Relaxed crystal structures

La5Sn3O (I4/mcm), relaxed in r2SCAN+rVV10:
{"group": "I4/mcm", "cell": {"a": 8.668, "c": 14.528}, "sites": [["La", "4c", 0, 0, 0], ["La", "16l", 0.1533, 0.6533, 0.1502], ["Sn", "4a", 0, 0, 0.25], ["Sn", "8h", 0.3587, 0.8587, 0], ["O", "4b", 0, 0.5, 0.25]]}

La2SnO (P4/nmm), relaxed in r2SCAN+rVV10:
{"group": "P4/nmm", "origin": 2, "cell": {"a": 4.753, "c": 9.318}, "sites": [["La", "2a", 0.75, 0.25, 0], ["La", "2c", 0.25, 0.25, 0.3387], ["Sn", "2c", 0.25, 0.25, 0.7081], ["O", "2c", 0.25, 0.25, 0.0832]]}

Lu5Sn3O (P63/mcm), relaxed in r2SCAN+rVV10:
{"group": "P6_3/mcm", "cell": {"a": 8.623, "c": 6.164}, "sites": [["Lu", "4d", "1/3", "2/3", 0], ["Lu", "6g", 0.2246, 0, 0.25], ["Sn", "6g", 0.6021, 0, 0.25], ["O", "2b", 0, 0, 0]]}

Sc5Sn3O (P63/mcm), relaxed in r2SCAN+rVV10:
{"group": "P6_3/mcm", "cell": {"a": 8.346, "c": 5.914}, "sites": [["Sc", "4d", "1/3", "2/3", 0], ["Sc", "6g", 0.2191, 0, 0.25], ["Sn", "6g", 0.5999, 0, 0.25], ["O", "2b", 0, 0, 0]]}

La5Sn3O (P63/mcm), relaxed in r2SCAN+rVV10:
{"group": "P6_3/mcm", "cell": {"a": 9.424, "c": 6.753}, "sites": [["La", "4d", "1/3", "2/3", 0], ["La", "6g", 0.222, 0, 0.25], ["Sn", "6g", 0.6015, 0, 0.25], ["O", "2b", 0, 0, 0]]}

Lu5Sn3O (I4/mcm), relaxed in r2SCAN+rVV10:
{"group": "I4/mcm", "cell": {"a": 7.924, "c": 13.451}, "sites": [["Lu", "4c", 0, 0, 0], ["Lu", "16l", 0.1516, 0.6516, 0.1501], ["Sn", "4a", 0, 0, 0.25], ["Sn", "8h", 0.354, 0.854, 0], ["O", "4b", 0, 0.5, 0.25]]}

Zr5Sn3O (P63/mcm), relaxed in r2SCAN:
{"group": "P6_3/mcm", "cell": {"a": 8.449, "c": 5.752}, "sites": [["Zr", "4d", "1/3", "2/3", 0], ["Zr", "6g", 0.2302, 0, 0.25], ["Sn", "6g", 0.5976, 0, 0.25], ["O", "2b", 0, 0, 0]]}

Ac2SnO (P4/nmm), relaxed in r2SCAN+rVV10:
{"group": "P4/nmm", "origin": 2, "cell": {"a": 4.947, "c": 9.6}, "sites": [["Ac", "2a", 0.75, 0.25, 0], ["Ac", "2c", 0.25, 0.25, 0.3421], ["Sn", "2c", 0.25, 0.25, 0.7124], ["O", "2c", 0.25, 0.25, 0.0834]]}

Ac5Sn3O (P63/mcm), relaxed in r2SCAN+rVV10:
{"group": "P6_3/mcm", "cell": {"a": 9.734, "c": 7.105}, "sites": [["Ac", "4d", "1/3", "2/3", 0], ["Ac", "6g", 0.2251, 0, 0.25], ["Sn", "6g", 0.6017, 0, 0.25], ["O", "2b", 0, 0, 0]]}

La4Sn2O (I4/mmm), relaxed in r2SCAN:
{"group": "I4/mmm", "cell": {"a": 4.851, "c": 17.876}, "sites": [["La", "4c", 0, 0.5, 0], ["La", "4e", 0, 0, 0.1767], ["Sn", "4e", 0, 0, 0.3624], ["O", "2a", 0, 0, 0]]}

Th5Sn3O (P63/mcm), relaxed in r2SCAN:
{"group": "P6_3/mcm", "cell": {"a": 9.347, "c": 6.38}, "sites": [["Th", "4d", "1/3", "2/3", 0], ["Th", "6g", 0.2345, 0, 0.25], ["Sn", "6g", 0.6051, 0, 0.25], ["O", "2b", 0, 0, 0]]}

Ti5Sn3O (P63/mcm), relaxed in r2SCAN+rVV10:
{"group": "P6_3/mcm", "cell": {"a": 7.981, "c": 5.373}, "sites": [["Ti", "4d", "1/3", "2/3", 0], ["Ti", "6g", 0.2211, 0, 0.25], ["Sn", "6g", 0.5962, 0, 0.25], ["O", "2b", 0, 0, 0]]}

Lu2SnO (P4/nmm), relaxed in r2SCAN+rVV10:
{"group": "P4/nmm", "origin": 2, "cell": {"a": 4.372, "c": 8.481}, "sites": [["Lu", "2a", 0.75, 0.25, 0], ["Lu", "2c", 0.25, 0.25, 0.3336], ["Sn", "2c", 0.25, 0.25, 0.7001], ["O", "2c", 0.25, 0.25, 0.0714]]}

La8Sn4O3 (P4mm), relaxed in r2SCAN:
{"group": "P4mm", "cell": {"a": 6.777, "c": 9.27}, "sites": [["La", "4d", 0.2455, 0.2455, 0], ["La", "1a", 0, 0, 0.3419], ["La", "1b", 0.5, 0.5, 0.3611], ["La", "2c", 0.5, 0, 0.6646], ["Sn", "1a", 0, 0, 0.7128], ["Sn", "1b", 0.5, 0.5, 0.7254], ["Sn", "2c", 0.5, 0, 0.2918], ["O", "1a", 0, 0, 0.0873], ["O", "2c", 0.5, 0, 0.918]]}

Ac8Sn4O3 (P4mm), relaxed in r2SCAN+rVV10:
{"group": "P4mm", "cell": {"a": 7.024, "c": 9.526}, "sites": [["Ac", "4d", 0.2466, 0.2466, 0], ["Ac", "1a", 0, 0, 0.3465], ["Ac", "1b", 0.5, 0.5, 0.3582], ["Ac", "2c", 0.5, 0, 0.6601], ["Sn", "1a", 0, 0, 0.7177], ["Sn", "1b", 0.5, 0.5, 0.7271], ["Sn", "2c", 0.5, 0, 0.2901], ["O", "1a", 0, 0, 0.0911], ["O", "2c", 0.5, 0, 0.9187]]}

La8Sn4O3 (Pmm2), relaxed in r2SCAN+rVV10:
{"group": "Pmm2", "cell": {"a": 9.533, "b": 4.765, "c": 9.232}, "sites": [["La", "2e", 0.2455, 0, 0], ["La", "1b", 0, 0.5, 0.0013], ["La", "1d", 0.5, 0.5, 0.9957], ["La", "1a", 0, 0, 0.3402], ["La", "1c", 0.5, 0, 0.3623], ["La", "2f", 0.2456, 0.5, 0.6624], ["Sn", "1a", 0, 0, 0.7101], ["Sn", "1c", 0.5, 0, 0.7256], ["Sn", "2f", 0.2592, 0.5, 0.2904], ["O", "1a", 0, 0, 0.0867], ["O", "2f", 0.2507, 0.5, 0.9171]]}

Ac8Sn4O3 (Pmm2), relaxed in r2SCAN+rVV10:
{"group": "Pmm2", "cell": {"a": 9.905, "b": 4.964, "c": 9.536}, "sites": [["Ac", "2e", 0.2477, 0, 0], ["Ac", "1b", 0, 0.5, 0.0038], ["Ac", "1d", 0.5, 0.5, 1.0028], ["Ac", "1a", 0, 0, 0.3449], ["Ac", "1c", 0.5, 0, 0.361], ["Ac", "2f", 0.2469, 0.5, 0.6611], ["Sn", "1a", 0, 0, 0.7159], ["Sn", "1c", 0.5, 0, 0.7262], ["Sn", "2f", 0.2559, 0.5, 0.2901], ["O", "1a", 0, 0, 0.0884], ["O", "2f", 0.2502, 0.5, 0.9201]]}

Ac8Sn4O3 (Pmm2), relaxed in r2SCAN:
{"group": "Pmm2", "cell": {"a": 9.955, "b": 4.988, "c": 9.581}, "sites": [["Ac", "2e", 0.2474, 0, 0], ["Ac", "1b", 0, 0.5, 0.0043], ["Ac", "1d", 0.5, 0.5, 0.003], ["Ac", "1a", 0, 0, 0.3442], ["Ac", "1c", 0.5, 0, 0.3609], ["Ac", "2f", 0.2469, 0.5, 0.6625], ["Sn", "1a", 0, 0, 0.716], ["Sn", "1c", 0.5, 0, 0.7265], ["Sn", "2f", 0.2562, 0.5, 0.2906], ["O", "1a", 0, 0, 0.0886], ["O", "2f", 0.2499, 0.5, 0.9206]]}
